Relaxed crystal structures

Ti5Co2Pd13 (C2/m), relaxed in r2SCAN:
{"group": "C2/m", "cell": {"a": 9.485, "b": 5.465, "c": 11.579, "beta": 105.95}, "sites": [["Ti", "2a", 0, 0, 0], ["Pd", "2b", 0, 0.5, 0], ["Pd", "4e", 0.25, 0.25, 0], ["Ti", "4i", 0.4033, 0, 0.2009], ["Co", "4i", 0.8962, 0, 0.1982], ["Pd", "8j", 0.649, 0.2498, 0.2], ["Ti", "4i", 0.1259, 0, 0.3878], ["Pd", "4i", 0.6394, 0, 0.4055], ["Pd", "8j", 0.3876, 0.251, 0.3957]]}

Th5Co2Pd13 (C2/m), relaxed in r2SCAN:
{"group": "C2/m", "cell": {"a": 10.251, "b": 5.83, "c": 12.508, "beta": 106.34}, "sites": [["Th", "2a", 0, 0, 0], ["Pd", "2b", 0, 0.5, 0], ["Pd", "4e", 0.25, 0.25, 0], ["Th", "4i", 0.4064, 0, 0.2017], ["Co", "4i", 0.8977, 0, 0.2011], ["Pd", "8j", 0.6632, 0.2328, 0.1995], ["Th", "4i", 0.1237, 0, 0.3866], ["Pd", "4i", 0.639, 0, 0.4063], ["Pd", "8j", 0.3842, 0.251, 0.4008]]}

Th5FePd14 (C2/m), relaxed in r2SCAN:
{"group": "C2/m", "cell": {"a": 10.212, "b": 5.905, "c": 12.666, "beta": 105.61}, "sites": [["Th", "2a", 0, 0, 0], ["Fe", "2b", 0, 0.5, 0], ["Pd", "4e", 0.25, 0.25, 0], ["Th", "4i", 0.3987, 0, 0.1989], ["Pd", "4i", 0.8906, 0, 0.2025], ["Pd", "8j", 0.6517, 0.234, 0.1995], ["Th", "4i", 0.1319, 0, 0.3957], ["Pd", "4i", 0.6335, 0, 0.4025], ["Pd", "8j", 0.3835, 0.2493, 0.4018]]}

Th4ScCoPd14 (C2/m), relaxed in r2SCAN:
{"group": "C2/m", "cell": {"a": 10.14, "b": 5.843, "c": 12.385, "beta": 105.09}, "sites": [["Sc", "2a", 0, 0, 0], ["Co", "2b", 0, 0.5, 0], ["Pd", "4e", 0.25, 0.25, 0], ["Th", "4i", 0.4027, 0, 0.1888], ["Pd", "4i", 0.8945, 0, 0.1961], ["Pd", "8j", 0.6526, 0.2384, 0.1931], ["Th", "4i", 0.1325, 0, 0.393], ["Pd", "4i", 0.6342, 0, 0.3999], ["Pd", "8j", 0.3844, 0.2487, 0.3991]]}

Th4CoPd14In (C2/m), relaxed in r2SCAN:
{"group": "C2/m", "cell": {"a": 10.118, "b": 5.858, "c": 12.561, "beta": 106.54}, "sites": [["In", "2a", 0, 0, 0], ["Co", "2b", 0, 0.5, 0], ["Pd", "4e", 0.25, 0.25, 0], ["Th", "4i", 0.3912, 0, 0.1945], ["Pd", "4i", 0.8888, 0, 0.1983], ["Pd", "8j", 0.6432, 0.2381, 0.1935], ["Th", "4i", 0.1291, 0, 0.3929], ["Pd", "4i", 0.6313, 0, 0.4], ["Pd", "8j", 0.3813, 0.2493, 0.4001]]}

Th4CoPd14In (C2/m), relaxed in PBEsol:
{"group": "C2/m", "cell": {"a": 10.059, "b": 5.797, "c": 12.212, "beta": 104.94}, "sites": [["In", "2a", 0, 0, 0], ["Co", "2b", 0, 0.5, 0], ["Pd", "4e", 0.25, 0.25, 0], ["Th", "4i", 0.4048, 0, 0.1871], ["Pd", "4i", 0.8965, 0, 0.198], ["Pd", "8j", 0.6551, 0.2394, 0.1957], ["Th", "4i", 0.1331, 0, 0.3938], ["Pd", "4i", 0.6342, 0, 0.4001], ["Pd", "8j", 0.3851, 0.2481, 0.3991]]}

YTh4CoPd14 (C2/m), relaxed in r2SCAN:
{"group": "C2/m", "cell": {"a": 10.194, "b": 5.882, "c": 12.434, "beta": 105.03}, "sites": [["Y", "2a", 0, 0, 0], ["Co", "2b", 0, 0.5, 0], ["Pd", "4e", 0.25, 0.25, 0], ["Th", "4i", 0.4036, 0, 0.1901], ["Pd", "4i", 0.8939, 0, 0.2003], ["Pd", "8j", 0.6557, 0.2352, 0.1973], ["Th", "4i", 0.1331, 0, 0.3943], ["Pd", "4i", 0.6343, 0, 0.4009], ["Pd", "8j", 0.3851, 0.2481, 0.4002]]}

Hf3Co2Pd13Sn2 (C2/m), relaxed in PBEsol:
{"group": "C2/m", "cell": {"a": 9.661, "b": 5.537, "c": 11.796, "beta": 105.72}, "sites": [["Hf", "2a", 0, 0, 0], ["Pd", "2b", 0, 0.5, 0], ["Pd", "4e", 0.25, 0.25, 0], ["Sn", "4i", 0.4011, 0, 0.198], ["Co", "4i", 0.893, 0, 0.1985], ["Pd", "8j", 0.6521, 0.2464, 0.2005], ["Hf", "4i", 0.13, 0, 0.3967], ["Pd", "4i", 0.6374, 0, 0.4048], ["Pd", "8j", 0.3854, 0.2525, 0.3982]]}
